Relaxed structures: Fm-3m RbCl(100) on Pnnm FeSe2(010)

3 cells of RbCl(100) on 4 of FeSe2(010), with [011] along [100]; the film is strained by +2.9% and +2.8% in the plane and −0.5% along its normal. The learned potential PET-MAD placed the film on the substrate, for up to three pairs of terminations. DFT then relaxed up to 6 Å on each side of the interface, with the rest of the substrate held and the rest of the film rigid, and the same atoms of each slab alone.

The interface (18 Cl, 32 Fe, 18 Rb and 64 Se atoms), relaxed in r2SCAN+rVV10:
132
Lattice="0 4.7704 0 -14.2866 0 0 0 0 56" pbc="T T F"
Se -10.716 3.744 7.473
Se -7.144 3.744 7.473
Se -3.573 3.744 7.473
Se -0.001 3.744 7.473
Fe -12.503 2.478 8.373
Fe -8.931 2.478 8.373
Fe -5.359 2.478 8.373
Fe -1.788 2.478 8.373
Se -10.716 1.02 8.95
Se -7.145 1.02 8.95
Se -3.573 1.02 8.95
Se -0.001 1.02 8.95
Se -12.503 3.416 10.382
Se -8.931 3.416 10.382
Se -5.359 3.416 10.382
Se -1.788 3.416 10.382
Fe -10.716 4.764 11.135
Fe -7.145 4.764 11.135
Fe -3.573 4.764 11.135
Fe -0.001 4.764 11.135
Se -12.503 1.367 11.883
Se -8.931 1.367 11.883
Se -5.359 1.367 11.883
Se -1.788 1.367 11.883
Se -10.715 3.752 13.252
Se -7.143 3.752 13.252
Se -3.572 3.752 13.252
Se 0 3.752 13.252
Fe -12.501 2.385 14.002
Fe -8.929 2.385 14.002
Fe -5.357 2.385 14.002
Fe -1.786 2.385 14.002
Se -10.715 1.018 14.752
Se -7.143 1.018 14.752
Se -3.572 1.018 14.752
Se 0 1.018 14.752
Se -12.501 3.403 16.124
Se -8.929 3.403 16.124
Se -5.357 3.403 16.124
Se -1.786 3.403 16.124
Fe -10.715 0 16.874
Fe -7.143 0 16.874
Fe -3.572 0 16.874
Fe 0 0 16.874
Se -12.501 1.367 17.625
Se -8.929 1.367 17.625
Se -5.357 1.367 17.625
Se -1.786 1.367 17.625
Se -10.715 3.752 18.997
Se -7.143 3.752 18.997
Se -3.572 3.752 18.997
Se 0 3.752 18.997
Fe -12.501 2.385 19.747
Fe -8.929 2.385 19.747
Fe -5.357 2.385 19.747
Fe -1.786 2.385 19.747
Se -10.715 1.018 20.497
Se -7.143 1.018 20.497
Se -3.572 1.018 20.497
Se 0 1.018 20.497
Se -12.501 3.403 21.869
Se -8.929 3.403 21.869
Se -5.357 3.403 21.869
Se -1.786 3.403 21.869
Fe -10.715 0 22.619
Fe -7.143 0 22.619
Fe -3.572 0 22.619
Fe 0 0 22.619
Se -12.501 1.367 23.369
Se -8.929 1.367 23.369
Se -5.357 1.367 23.369
Se -1.786 1.367 23.369
Se -10.714 3.75 24.741
Se -7.142 3.752 24.74
Se -3.571 3.753 24.739
Se 0 3.752 24.74
Fe -12.5 2.381 25.495
Fe -8.928 2.381 25.495
Fe -5.356 2.383 25.493
Fe -1.786 2.383 25.493
Se -10.714 1.028 26.235
Se -7.141 1.033 26.233
Se -3.571 1.036 26.233
Se -0.001 1.032 26.232
Se -12.505 3.417 27.653
Se -8.922 3.417 27.653
Se -5.35 3.422 27.655
Se -1.792 3.422 27.654
Fe -10.713 0.068 28.276
Fe -7.136 0.078 28.269
Fe -3.571 0.087 28.269
Fe -0.005 0.077 28.269
Se -12.501 1.352 29.111
Se -8.927 1.353 29.111
Se -5.354 1.383 29.148
Se -1.786 1.381 29.146
Cl -10.687 4.472 32.085
Rb -3.545 2.12 32.195
Cl -5.929 4.466 32.199
Cl -1.155 4.466 32.194
Rb -13.107 2.157 32.316
Rb -8.261 2.158 32.31
Rb -10.693 4.521 35.425
Cl -13.069 2.134 35.504
Cl -8.318 2.134 35.5
Cl -3.55 2.133 35.455
Rb -5.919 4.519 35.458
Rb -1.182 4.521 35.456
Rb -13.071 2.135 38.721
Rb -8.309 2.135 38.721
Rb -3.547 2.135 38.721
Cl -10.69 4.52 38.721
Cl -5.928 4.52 38.721
Cl -1.166 4.52 38.721
Cl -13.071 2.135 41.981
Cl -8.309 2.135 41.981
Cl -3.547 2.135 41.981
Rb -10.69 4.52 41.981
Rb -5.928 4.52 41.981
Rb -1.166 4.52 41.981
Rb -13.06 2.144 45.248
Rb -8.298 2.144 45.248
Rb -3.536 2.144 45.248
Cl -10.697 4.52 45.253
Cl -5.935 4.52 45.253
Cl -1.173 4.52 45.253
Cl -13.074 2.134 48.496
Cl -8.311 2.134 48.496
Cl -3.549 2.134 48.496
Rb -10.691 4.521 48.492
Rb -5.929 4.521 48.492
Rb -1.167 4.521 48.492

The strained slab of Fm-3m RbCl(100) alone (18 Cl and 18 Rb atoms), relaxed in r2SCAN+rVV10:
36
Lattice="0 4.7704 0 -14.2866 0 0 0 0 30.24" pbc="T T F"
Rb -13.067 2.162 6.984
Rb -8.298 2.169 6.982
Rb -3.536 2.171 6.988
Cl -10.681 4.559 6.973
Cl -5.921 4.56 6.978
Cl -1.16 4.554 6.976
Cl -13.064 2.157 10.218
Cl -8.306 2.155 10.21
Cl -3.544 2.157 10.214
Rb -10.685 4.537 10.215
Rb -5.927 4.538 10.216
Rb -1.159 4.535 10.217
Rb -13.069 2.142 13.492
Rb -8.306 2.142 13.492
Rb -3.544 2.142 13.492
Cl -10.687 4.527 13.492
Cl -5.925 4.527 13.492
Cl -1.163 4.527 13.492
Cl -13.069 2.142 16.752
Cl -8.306 2.142 16.752
Cl -3.544 2.142 16.752
Rb -10.687 4.527 16.752
Rb -5.925 4.527 16.752
Rb -1.163 4.527 16.752
Rb -13.057 2.151 20.02
Rb -8.295 2.151 20.02
Rb -3.533 2.151 20.02
Cl -10.694 4.527 20.024
Cl -5.932 4.527 20.024
Cl -1.17 4.527 20.024
Cl -13.071 2.141 23.267
Cl -8.309 2.141 23.267
Cl -3.546 2.141 23.267
Rb -10.688 4.528 23.263
Rb -5.926 4.528 23.263
Rb -1.164 4.528 23.263
